Relaxed crystal structures

Mn6Zn2CN (P4/mmm), relaxed in r2SCAN:
{"group": "P4/mmm", "cell": {"a": 3.991, "c": 7.864}, "sites": [["Mn", "2e", 0, 0.5, 0.5], ["Mn", "2f", 0, 0.5, 0], ["Mn", "2g", 0, 0, 0.2505], ["Zn", "2h", 0.5, 0.5, 0.2379], ["C", "1a", 0, 0, 0], ["N", "1b", 0, 0, 0.5]]}

Mn2IrPt (P4/mmm), relaxed in r2SCAN:
{"group": "P4/mmm", "cell": {"a": 2.778, "c": 7.336}, "sites": [["Mn", "2h", 0.5, 0.5, 0.2438], ["Ir", "1a", 0, 0, 0], ["Pt", "1b", 0, 0, 0.5]]}

KBaMn4As4 (P4/mmm), relaxed in r2SCAN:
{"group": "P4/mmm", "cell": {"a": 4.192, "c": 13.125}, "sites": [["Ba", "1a", 0, 0, 0], ["K", "1d", 0.5, 0.5, 0.5], ["Mn", "4i", 0, 0.5, 0.2534], ["As", "2g", 0, 0, 0.358], ["As", "2h", 0.5, 0.5, 0.1426]]}

KBaMn4P4 (P4/mmm), relaxed in r2SCAN:
{"group": "P4/mmm", "cell": {"a": 4.051, "c": 12.83}, "sites": [["Ba", "1a", 0, 0, 0], ["K", "1d", 0.5, 0.5, 0.5], ["Mn", "4i", 0, 0.5, 0.2519], ["P", "2g", 0, 0, 0.35], ["P", "2h", 0.5, 0.5, 0.1474]]}

KLaMn4P4 (P4/mmm), relaxed in r2SCAN:
{"group": "P4/mmm", "cell": {"a": 3.956, "c": 12.798}, "sites": [["La", "1a", 0, 0, 0], ["K", "1d", 0.5, 0.5, 0.5], ["Mn", "4i", 0, 0.5, 0.2346], ["P", "2g", 0, 0, 0.3393], ["P", "2h", 0.5, 0.5, 0.1245]]}

Ba7Mn16P16 (P4/mmm), relaxed in r2SCAN:
{"group": "P4/mmm", "cell": {"a": 8.013, "c": 13.128}, "sites": [["Ba", "2f", 0, 0.5, 0], ["Ba", "1c", 0.5, 0.5, 0], ["Ba", "4k", 0.2484, 0.2484, 0.5], ["Mn", "8s", 0.2507, 0, 0.2475], ["Mn", "8t", 0.2517, 0.5, 0.2537], ["P", "8r", 0.2546, 0.2546, 0.1483], ["P", "2g", 0, 0, 0.3517], ["P", "2h", 0.5, 0.5, 0.3588], ["P", "4i", 0, 0.5, 0.3549]]}

Ba7Mn16P16 (P4/mmm), relaxed in r2SCAN:
{"group": "P4/mmm", "cell": {"a": 4.04, "c": 50.467}, "sites": [["Ba", "2h", 0.5, 0.5, 0.1112], ["Ba", "2g", 0, 0, 0.2407], ["Ba", "2h", 0.5, 0.5, 0.3704], ["Ba", "1b", 0, 0, 0.5], ["Mn", "4i", 0, 0.5, 0.0465], ["Mn", "4i", 0, 0.5, 0.1758], ["Mn", "4i", 0, 0.5, 0.3056], ["Mn", "4i", 0, 0.5, 0.4353], ["P", "2h", 0.5, 0.5, 0.0217], ["P", "2g", 0, 0, 0.0731], ["P", "2g", 0, 0, 0.1488], ["P", "2h", 0.5, 0.5, 0.2029], ["P", "2h", 0.5, 0.5, 0.2785], ["P", "2g", 0, 0, 0.3326], ["P", "2g", 0, 0, 0.4082], ["P", "2h", 0.5, 0.5, 0.4623]]}

Ba7Mn16P16 (C2/m), relaxed in r2SCAN:
{"group": "C2/m", "cell": {"a": 14.379, "b": 11.311, "c": 11.313, "beta": 113.17}, "sites": [["Ba", "2b", 0, 0.5, 0], ["Ba", "2c", 0, 0, 0.5], ["Ba", "2d", 0, 0.5, 0.5], ["Ba", "8j", 0.0007, 0.2325, 0.233], ["Mn", "8j", 0.2479, 0.1239, -0.0007], ["Mn", "8j", 0.2513, 0.1254, 0.2505], ["Mn", "8j", 0.2534, 0.1257, 0.5033], ["Mn", "8j", 0.2498, 0.1242, 0.7485], ["P", "8j", 0.1492, 0.2528, 0.0751], ["P", "8j", 0.1452, 0.2483, 0.5718], ["P", "4i", 0.1471, 0, 0.8203], ["P", "4i", 0.1515, 0, 0.3292], ["P", "4i", 0.6463, 0, 0.8242], ["P", "4i", 0.6434, 0, 0.3204]]}
